Relaxed structures: P-3m1 Ti2O(01-11) on P63mc AlN(11-20)

5 cells of Ti2O(01-11) on 3 of AlN(11-20), with [1-101] along [1-101]; the film is strained by +4.7% and −4.8% in the plane and +0.4% along its normal. The learned potential PET-MAD placed the film on the substrate, for up to three pairs of terminations. DFT then relaxed up to 6 Å on each side of the interface, with the rest of the substrate held and the rest of the film rigid, and the same atoms of each slab alone.

The interface (72 Al, 72 N, 30 O and 60 Ti atoms), relaxed in r2SCAN+rVV10:
234
Lattice="4.9718 5.3721 0 -9.9436 5.3721 0 0 0 44.8" pbc="T T F"
N -4.349 4.478 7.172
N 0.623 4.478 7.172
N -6.837 6.269 7.171
N -1.865 6.269 7.171
N 3.107 6.269 7.171
N -4.349 9.85 7.172
Al -0.103 0.734 7.343
Al -7.559 4.64 7.34
Al -2.587 4.64 7.34
Al 2.385 4.64 7.34
Al -5.074 6.106 7.343
Al -0.103 6.106 7.343
Al -2.484 1.804 8.655
N 0.591 1.79 8.692
Al -4.971 3.568 8.654
N -1.895 3.582 8.69
Al 0.001 3.568 8.654
N 3.077 3.582 8.69
Al -7.456 7.176 8.655
N -4.381 7.162 8.692
Al -2.484 7.176 8.655
N 0.591 7.162 8.692
Al -4.971 8.94 8.654
N -1.895 8.954 8.69
N -4.394 4.468 10.247
N 0.577 4.468 10.247
N -6.881 6.277 10.248
N -1.909 6.277 10.248
N 3.063 6.277 10.248
N -4.394 9.84 10.247
Al -0.009 0.891 10.266
Al -7.466 4.482 10.266
Al -2.494 4.482 10.266
Al 2.478 4.482 10.266
Al -4.981 6.263 10.266
Al -0.009 6.263 10.266
Al -2.494 1.794 11.802
N 0.582 1.79 11.8
Al -4.98 3.579 11.801
N -1.904 3.582 11.799
Al -0.009 3.579 11.801
N 3.068 3.582 11.799
Al -7.466 7.166 11.802
N -4.39 7.162 11.8
Al -2.494 7.166 11.802
N 0.582 7.162 11.8
Al -4.98 8.951 11.801
N -1.904 8.954 11.799
Al -0.008 0.895 13.348
Al -7.466 4.477 13.348
N -4.392 4.477 13.348
Al -2.494 4.477 13.348
N 0.58 4.477 13.348
Al 2.478 4.477 13.348
N -6.878 6.267 13.348
Al -4.98 6.267 13.348
N -1.906 6.267 13.348
Al -0.008 6.267 13.348
N 3.066 6.267 13.348
N -4.392 9.849 13.348
Al -2.494 1.791 14.899
N 0.58 1.791 14.899
Al -4.98 3.581 14.899
N -1.906 3.581 14.899
Al -0.008 3.581 14.899
N 3.066 3.581 14.899
Al -7.466 7.163 14.899
N -4.392 7.163 14.899
Al -2.494 7.163 14.899
N 0.58 7.163 14.899
Al -4.98 8.954 14.899
N -1.906 8.954 14.899
Al -0.008 0.895 16.45
Al -7.466 4.477 16.45
N -4.392 4.477 16.45
Al -2.494 4.477 16.45
N 0.58 4.477 16.45
Al 2.478 4.477 16.45
N -6.878 6.267 16.45
Al -4.98 6.267 16.45
N -1.906 6.267 16.45
Al -0.008 6.267 16.45
N 3.066 6.267 16.45
N -4.392 9.849 16.45
Al -2.494 1.791 18.001
N 0.58 1.791 18.001
Al -4.98 3.581 18.001
N -1.906 3.581 18.001
Al -0.008 3.581 18.001
N 3.066 3.581 18.001
Al -7.466 7.163 18.001
N -4.392 7.163 18.001
Al -2.494 7.163 18.001
N 0.58 7.163 18.001
Al -4.98 8.954 18.001
N -1.906 8.954 18.001
N -4.392 4.485 19.538
N -1.907 6.266 19.539
Al -0.011 6.262 19.536
N 3.076 6.259 19.538
Al 0 0.894 19.557
Al -7.467 4.478 19.57
Al -2.494 4.475 19.561
N 0.583 4.471 19.552
Al 2.484 4.47 19.57
N -6.879 6.27 19.561
Al -4.981 6.277 19.559
N -4.392 9.848 19.559
Al -2.501 1.787 21.064
N 0.585 1.774 21.12
Al -4.983 3.593 21.078
N -1.897 3.569 21.128
Al 0.002 3.564 21.096
Al -7.454 7.158 21.119
N -4.392 7.188 21.098
Al -2.504 7.172 21.073
N 0.587 7.178 21.055
Al -4.972 8.973 21.127
N 3.067 3.586 21.151
N -1.912 8.969 21.156
N -4.362 4.55 22.558
N 0.576 4.476 22.637
N -1.856 6.228 22.553
Al 0.003 6.263 22.591
N 3.019 6.26 22.619
Al -0.062 0.912 22.701
Al -7.461 4.503 22.745
Al -2.492 4.486 22.682
Al 2.475 4.457 22.74
N -6.834 6.287 22.699
Al -4.906 6.336 22.715
N -4.388 9.885 22.691
Al -2.255 7.21 24.036
Al -2.691 1.802 24.076
Al -4.895 3.686 24.086
Al -7.625 7.216 24.092
N -4.103 7.243 24.144
N 0.411 7.256 24.087
N 0.496 1.853 24.185
Al -0.083 3.581 24.152
Al -4.952 8.91 24.221
N 3.101 3.528 24.333
N -2.045 3.667 24.4
N -1.829 9.025 24.369
O -7.543 6.367 25.709
O -1.905 6.405 25.685
Ti -3.431 5.013 26.037
Ti 2.564 4.984 26.05
Ti -6.236 4.884 26.071
Ti -0.462 4.989 26.261
Ti -9.173 5.135 26.328
Ti -0.285 7.685 26.324
Ti -3.472 7.874 26.287
O -0.85 0.944 26.485
Ti 0.654 2.403 26.453
Ti -2.188 2.484 26.463
O 1.144 6.306 26.509
O -4.891 6.362 26.482
Ti -6.326 7.829 26.569
Ti -1.932 6.145 28.445
Ti -0.933 0.698 28.489
O -2.36 2.213 28.546
Ti -6.776 3.725 28.534
Ti -4.91 6.088 28.465
Ti 1.046 6.091 28.487
Ti -7.894 6.19 28.515
O -3.341 7.59 28.49
O -0.383 7.608 28.515
O 0.604 2.243 28.607
Ti -3.801 3.712 28.638
O -6.297 7.626 28.592
Ti -0.794 3.726 28.69
Ti 2.182 3.73 28.651
Ti -4.737 9.078 28.713
Ti -2.443 1.927 30.673
Ti 0.538 1.921 30.707
Ti -6.395 7.319 30.681
Ti -3.409 7.31 30.669
Ti -0.44 7.308 30.663
O -3.836 3.425 30.78
O -0.85 3.425 30.802
O 2.14 3.433 30.794
O -4.811 8.796 30.812
O -1.831 8.807 30.785
Ti -8.209 4.938 30.953
Ti -5.225 4.938 30.953
Ti -2.243 4.938 30.953
Ti 0.741 4.938 30.953
Ti 3.724 4.938 30.953
Ti -3.896 3.066 32.91
Ti -0.913 3.066 32.91
Ti 2.07 3.066 32.91
Ti -4.891 8.438 32.91
Ti -1.907 8.438 32.91
O -8.235 4.591 33.064
O -5.252 4.591 33.064
O -2.269 4.591 33.064
O 0.714 4.591 33.064
O 3.697 4.591 33.064
Ti 0.311 0.728 33.187
Ti -6.649 6.1 33.187
Ti -3.666 6.1 33.187
Ti -0.683 6.1 33.187
Ti 2.3 6.1 33.187
Ti -5.288 4.28 35.166
Ti -2.305 4.28 35.166
Ti 0.678 4.28 35.166
Ti 3.661 4.28 35.166
Ti -3.299 9.652 35.166
O 0.251 0.38 35.271
O -6.71 5.752 35.271
O -3.727 5.752 35.271
O -0.744 5.752 35.271
O 2.239 5.752 35.271
Ti -1.175 1.872 35.437
Ti -8.135 7.244 35.437
Ti -5.152 7.244 35.437
Ti -2.169 7.244 35.437
Ti 0.814 7.244 35.437
Ti 0.232 0.266 37.329
Ti -6.728 5.638 37.329
Ti -3.745 5.638 37.329
Ti -0.762 5.638 37.329
Ti 2.221 5.638 37.329
Ti -5.645 3.095 37.569
Ti -2.662 3.095 37.569
Ti 0.321 3.095 37.569
Ti -6.64 8.467 37.569
Ti -3.656 8.467 37.569
O -1.205 1.722 37.709
O -8.166 7.094 37.709
O -5.183 7.094 37.709
O -2.199 7.094 37.709
O 0.783 7.094 37.709

The strained slab of P-3m1 Ti2O(01-11) alone (30 O and 60 Ti atoms), relaxed in r2SCAN+rVV10:
90
Lattice="4.9718 5.3721 0 -9.9436 5.3721 0 0 0 25.6" pbc="T T F"
O -0.827 0.892 7.004
O -7.787 6.265 7.004
O -4.804 6.265 7.004
O -1.821 6.265 7.004
O 1.162 6.265 7.004
Ti -6.298 4.869 7.151
Ti -3.315 4.869 7.151
Ti -0.332 4.869 7.151
Ti 2.651 4.869 7.151
Ti -4.309 10.242 7.151
Ti -2.321 2.293 7.389
Ti 0.662 2.293 7.389
Ti -6.299 7.665 7.389
Ti -3.316 7.665 7.389
Ti -0.333 7.665 7.389
Ti -0.892 0.73 9.274
Ti -7.852 6.102 9.274
Ti -4.869 6.102 9.274
Ti -1.886 6.102 9.274
Ti 1.097 6.102 9.274
O -2.335 2.196 9.448
O 0.648 2.196 9.448
O -6.312 7.569 9.448
O -3.329 7.569 9.448
O -0.346 7.569 9.448
Ti -6.75 3.695 9.551
Ti -3.767 3.695 9.551
Ti -0.784 3.695 9.551
Ti 2.199 3.695 9.551
Ti -4.761 9.067 9.551
Ti -2.399 1.884 11.528
Ti 0.584 1.884 11.528
Ti -6.377 7.256 11.528
Ti -3.393 7.256 11.528
Ti -0.41 7.257 11.528
O -3.793 3.389 11.668
O -0.81 3.389 11.668
O 2.173 3.389 11.668
O -4.787 8.761 11.668
O -1.804 8.761 11.668
Ti -8.168 4.907 11.817
Ti -5.185 4.907 11.817
Ti -2.202 4.907 11.817
Ti 0.781 4.907 11.817
Ti 3.764 4.907 11.817
Ti -3.856 3.035 13.774
Ti -0.873 3.035 13.774
Ti 2.111 3.035 13.774
Ti -4.85 8.407 13.774
Ti -1.867 8.407 13.774
O -8.195 4.56 13.928
O -5.212 4.56 13.928
O -2.229 4.56 13.928
O 0.754 4.56 13.928
O 3.737 4.56 13.928
Ti 0.352 0.697 14.051
Ti -6.609 6.069 14.051
Ti -3.626 6.069 14.051
Ti -0.643 6.069 14.051
Ti 2.341 6.069 14.051
Ti -5.247 4.248 16.029
Ti -2.264 4.248 16.029
Ti 0.719 4.248 16.029
Ti 3.702 4.248 16.029
Ti -3.259 9.62 16.029
O 0.291 0.349 16.135
O -6.669 5.721 16.135
O -3.686 5.721 16.135
O -0.703 5.721 16.135
O 2.28 5.721 16.135
Ti -1.134 1.841 16.3
Ti -8.095 7.213 16.3
Ti -5.112 7.213 16.3
Ti -2.128 7.213 16.3
Ti 0.855 7.213 16.3
Ti -9.671 5.606 18.192
Ti -6.688 5.606 18.192
Ti -3.704 5.606 18.192
Ti -0.721 5.606 18.192
Ti 2.262 5.606 18.192
Ti -5.605 3.064 18.432
Ti -2.621 3.064 18.432
Ti 0.362 3.064 18.432
Ti -6.599 8.436 18.432
Ti -3.616 8.436 18.432
O -1.165 1.691 18.573
O -8.125 7.063 18.573
O -5.142 7.063 18.573
O -2.159 7.063 18.573
O 0.824 7.063 18.573
